Relaxed surfaces of Zr4GeN2 (Cmcm)

Miller indices refer to the conventional cell with roughly a = 3.5 Å, b = 11.0 Å, c = 11.5 Å. A slab's termination, or an adsorbate's site, needn't be the most stable one. Unless it was free, the lattice is the bulk crystal's, which may come from another functional.

A (130) slab (10 Ge, 20 N and 40 Zr atoms), relaxed in r2SCAN:
70
Lattice="7.5578 0 0 0 11.4669 0 0 0 26.7235" pbc="T T F"
Ge 7.044 8.6 7.283
Zr 2.117 8.6 7.737
Zr 4.854 6.983 7.947
Zr 4.854 10.218 7.947
N 2.626 6.484 8.154
N 2.626 10.716 8.154
N 5.586 0.711 8.543
N 5.586 5.022 8.543
Zr 0.285 5.813 8.516
Zr 0.285 11.388 8.516
Ge 1.194 2.867 8.712
Zr 3.408 1.206 8.903
Zr 3.408 4.528 8.903
Zr 6.072 2.867 8.952
Ge 4.714 8.6 10.076
Zr 7.384 8.6 10.113
Zr 2.515 6.966 10.398
Zr 2.515 10.234 10.398
N 0.259 6.444 10.624
N 0.259 10.756 10.624
Zr 5.559 0.003 10.886
Zr 5.559 5.73 10.886
N 3.303 0.745 11.097
N 3.303 4.988 11.097
Zr 1.088 1.267 11.333
Zr 1.088 4.467 11.333
Zr 3.812 2.867 11.536
Ge 6.457 2.867 11.619
Ge 2.353 8.6 12.575
Zr 5.022 8.6 12.695
Zr 0.159 6.958 12.837
Zr 0.159 10.242 12.837
N 5.48 6.462 13.148
N 5.48 10.739 13.148
Zr 3.22 0 13.362
Zr 3.22 5.733 13.362
N 0.96 0.728 13.576
N 0.96 5.005 13.576
Zr 6.281 1.225 13.887
Zr 6.281 4.509 13.887
Zr 1.418 2.867 14.029
Ge 4.086 2.867 14.149
Ge 7.541 8.6 15.105
Zr 2.628 8.6 15.187
Zr 5.352 7 15.39
Zr 5.352 10.2 15.39
N 3.137 6.478 15.626
N 3.137 10.722 15.626
Zr 0.881 5.737 15.838
Zr 0.881 11.464 15.838
N 6.181 0.71 16.1
N 6.181 5.023 16.1
Zr 3.925 1.233 16.325
Zr 3.925 4.501 16.325
Ge 1.725 2.867 16.647
Zr 6.613 2.867 16.61
Zr 3.032 6.939 17.821
Zr 0.367 8.6 17.771
Zr 3.032 10.261 17.821
Ge 5.246 8.6 18.011
Zr 6.155 0.079 18.207
Zr 6.155 5.654 18.207
N 0.854 6.445 18.18
N 0.854 10.755 18.18
N 3.813 0.75 18.569
N 3.813 4.983 18.569
Zr 1.585 1.249 18.777
Zr 1.585 4.484 18.777
Zr 4.323 2.867 18.986
Ge 6.953 2.867 19.441

A (131) slab (10 Ge, 20 N and 40 Zr atoms), relaxed in r2SCAN with the first 21 atoms held:
70
Lattice="7.5578 0 0 2.3791 11.7396 0 0 0 26.8816" pbc="T T F"
N 5.049 9.474 11.608
Zr 2.8 10.123 12.011
N 8.107 10.772 12.414
Zr 5.873 11.198 12.784
Zr 4.904 5.283 12.987
Ge 7.1 6.962 13.042
N 2.67 4.741 13.145
Zr 7.978 3.983 13.239
Zr 2.212 6.931 13.181
Zr 6.187 1.036 13.298
N 5.728 3.225 13.334
Ge 1.299 1.005 13.437
Zr 3.494 2.684 13.491
Zr 4.904 8.509 13.695
N 2.67 8.935 14.065
Zr 7.978 9.584 14.468
N 5.728 10.233 14.871
Zr 3.494 10.659 15.24
Zr 2.525 4.744 15.444
Ge 4.72 6.423 15.499
N 7.849 4.202 15.602
N 2.609 0.314 7.866
Zr 0.633 0.572 7.948
Ge 4.278 8.025 7.886
Ge 6.011 2.329 8.176
Zr 2.088 6.364 8.18
N 7.423 5.818 8.317
Zr 6.904 7.954 8.324
Zr 3.362 2.154 8.381
N 2.818 4.339 8.398
Zr 5.097 5.089 8.542
Zr 8.23 3.76 8.654
Zr 2.046 9.508 8.835
N 7.408 9.91 9.203
Zr 5.171 10.642 9.486
N 2.862 11.323 9.901
Zr 5.833 0.004 10.259
Zr 7.305 5.826 10.598
Ge 1.948 7.498 10.613
N 5.049 5.273 10.721
Zr 4.621 7.49 10.682
Zr 2.79 4.528 10.829
Zr 1.002 1.56 10.883
N 8.097 3.743 10.884
Ge 3.678 1.561 10.955
Zr 5.876 3.196 11.015
Zr 7.283 9.027 11.281
Zr 7.376 6.39 15.612
Zr 5.63 3.414 15.658
Zr 3.791 0.471 15.798
N 3.361 2.672 15.769
Ge 6.465 0.457 15.908
Zr 1.094 2.135 15.899
Zr 2.513 7.919 16.199
N 7.881 8.387 16.539
Zr 5.639 9.041 16.853
N 3.432 9.727 17.324
Zr 8.697 10.132 17.701
Zr 7.762 4.218 17.84
Zr 3.314 2.863 17.956
Zr 5.059 5.738 18.03
N 5.587 3.594 18.084
Zr 1.49 0.034 18.166
N 0.988 2.16 18.213
Zr 6.331 1.609 18.333
Ge 2.393 5.803 18.411
Zr 7.625 7.449 18.563
Ge 6.483 11.682 18.591
N 5.528 7.74 18.767
Zr 3.572 8.424 19.029

A (110) slab (8 Ge, 16 N and 32 Zr atoms), relaxed in r2SCAN:
56
Lattice="5.7572 0 0 0 11.4669 0 0 0 27.7101" pbc="T T F"
Zr 0.452 8.6 7.618
N 0.79 6.484 7.991
N 0.79 10.716 7.991
Zr 1.845 1.024 8.119
Zr 1.845 4.709 8.119
Ge 3.647 8.6 8.334
Ge 5.736 2.867 8.842
Zr 4.745 5.854 9.099
Zr 4.745 11.346 9.099
Zr 1.803 7.042 9.879
Zr 1.803 10.158 9.879
N 2.781 0.703 10.097
N 2.781 5.031 10.097
Zr 3.415 2.867 10.197
Zr 4.96 8.6 10.815
N 5.611 6.468 11.057
N 5.611 10.733 11.057
Zr 0.9 1.256 11.27
Zr 0.9 4.478 11.27
Ge 2.563 8.6 11.95
Zr 3.657 0.03 12.201
Zr 3.657 5.704 12.201
Ge 4.789 2.867 12.478
Zr 0.681 6.954 13.102
Zr 0.681 10.246 13.102
N 1.742 0.72 13.386
N 1.742 5.013 13.386
Zr 2.337 2.867 13.549
Zr 3.972 8.6 14.161
N 4.567 6.454 14.324
N 4.567 10.747 14.324
Zr 5.628 1.22 14.608
Zr 5.628 4.513 14.608
Ge 1.52 8.6 15.232
Zr 2.652 5.763 15.509
Zr 2.652 11.437 15.509
Ge 3.746 2.867 15.76
Zr 5.409 6.989 16.44
Zr 5.409 10.211 16.44
N 0.698 0.734 16.653
N 0.698 4.999 16.653
Zr 1.349 2.867 16.896
Zr 2.894 8.6 17.513
N 3.528 6.436 17.613
N 3.528 10.764 17.613
Zr 4.506 1.309 17.831
Zr 4.506 4.424 17.831
Zr 1.564 0.12 18.611
Zr 1.564 5.613 18.611
Ge 0.573 8.6 18.868
Ge 2.662 2.867 19.376
Zr 4.465 6.758 19.591
Zr 4.465 10.443 19.591
N 5.519 0.751 19.719
N 5.519 4.983 19.719
Zr 0.1 2.867 20.092

A (023) slab (16 Ge, 32 N and 64 Zr atoms), relaxed in r2SCAN:
112
Lattice="6.9246 0 0 1.7311 20.0706 0 0 0 27.5482" pbc="T T F"
Zr 1.733 16.832 7.878
Zr 3.385 19.597 7.944
Zr 7.003 19.597 7.944
Zr 3.462 2.067 7.967
Zr 6.925 2.123 7.975
Zr 3.463 6.046 8.431
Zr 6.925 6.05 8.433
N 1.734 7.371 8.712
N 5.192 7.374 8.715
Ge 1.738 3.88 8.977
Ge 5.187 3.879 8.978
N 3.387 17.592 8.959
N 7.001 17.592 8.959
Ge 1.733 14.145 9.069
N 3.463 0.353 9.172
N 6.925 0.436 9.23
Ge 5.192 14.051 9.226
Zr 3.458 8.919 9.326
Zr 6.929 8.923 9.327
N 1.732 10.507 9.282
N 5.193 10.519 9.3
Zr 3.464 11.974 9.585
Zr 6.923 11.976 9.586
Zr 5.194 18.408 10.045
Zr 1.731 18.561 10.242
Zr 3.489 15.792 10.34
Zr 6.898 15.793 10.338
Zr 1.752 1.212 10.645
Zr 5.172 1.211 10.647
Zr 1.731 6.648 10.956
Zr 5.193 6.649 10.958
Zr 3.463 4.01 11.095
Zr 6.925 4.012 11.091
Zr 1.733 10.418 11.559
Zr 5.193 10.41 11.561
N 3.464 11.91 11.834
N 6.922 11.911 11.832
N 3.463 1.989 12.098
N 6.924 1.993 12.091
Ge 3.461 8.336 12.135
Ge 6.926 8.338 12.136
Zr 1.731 13.532 12.149
Zr 5.192 13.499 12.178
N 1.73 4.928 12.349
N 5.195 4.929 12.348
Ge 3.496 18.671 12.315
Ge 6.891 18.672 12.316
N 3.454 15.105 12.448
N 6.935 15.107 12.444
Zr 1.734 16.602 12.86
Zr 5.193 16.576 12.856
Zr 1.729 2.918 13.285
Zr 5.196 2.92 13.286
Zr 6.925 0.247 13.491
Zr 3.462 0.267 13.515
Zr 3.461 5.738 13.773
Zr 6.926 5.737 13.775
Zr 6.925 11.208 14.033
Zr 3.461 11.227 14.057
Zr 1.734 8.556 14.263
Zr 5.191 8.555 14.263
Zr 3.46 14.943 14.689
Zr 6.925 14.969 14.692
N 1.739 16.439 15.1
N 5.183 16.438 15.104
N 1.732 6.546 15.2
N 5.192 6.545 15.2
Ge 1.697 12.873 15.233
Ge 5.227 12.873 15.232
Ge 3.461 3.136 15.412
Ge 6.926 3.138 15.413
Zr 3.462 18.013 15.399
Zr 6.926 18.046 15.371
N 3.463 9.482 15.457
N 6.924 9.486 15.45
N 1.729 19.635 15.714
N 5.196 19.634 15.716
Zr 1.73 1.056 15.989
Zr 5.194 1.064 15.987
Zr 3.462 7.462 16.457
Zr 6.924 7.464 16.453
Zr 1.731 4.826 16.592
Zr 5.194 4.825 16.591
Zr 1.71 10.263 16.903
Zr 5.215 10.264 16.901
Zr 1.704 15.753 17.208
Zr 5.22 15.752 17.211
Zr 3.462 12.984 17.306
Zr 6.924 13.136 17.503
Zr 1.729 19.571 17.963
Zr 5.195 19.568 17.963
N 5.194 0.955 18.248
Zr 3.458 2.551 18.221
Zr 6.929 2.556 18.222
N 1.73 0.967 18.266
N 3.462 11.038 18.318
Ge 6.926 17.494 18.322
N 6.924 11.121 18.376
Ge 3.46 17.4 18.48
Ge 1.724 7.594 18.571
Ge 5.2 7.595 18.57
N 1.806 13.952 18.589
N 5.117 13.953 18.589
N 1.729 4.103 18.836
N 5.195 4.101 18.833
Zr 3.462 5.424 19.115
Zr 6.924 5.428 19.117
Zr 3.462 9.351 19.573
Zr 6.925 9.407 19.581
Zr 1.809 11.948 19.605
Zr 5.115 11.948 19.604
Zr 3.46 14.713 19.67
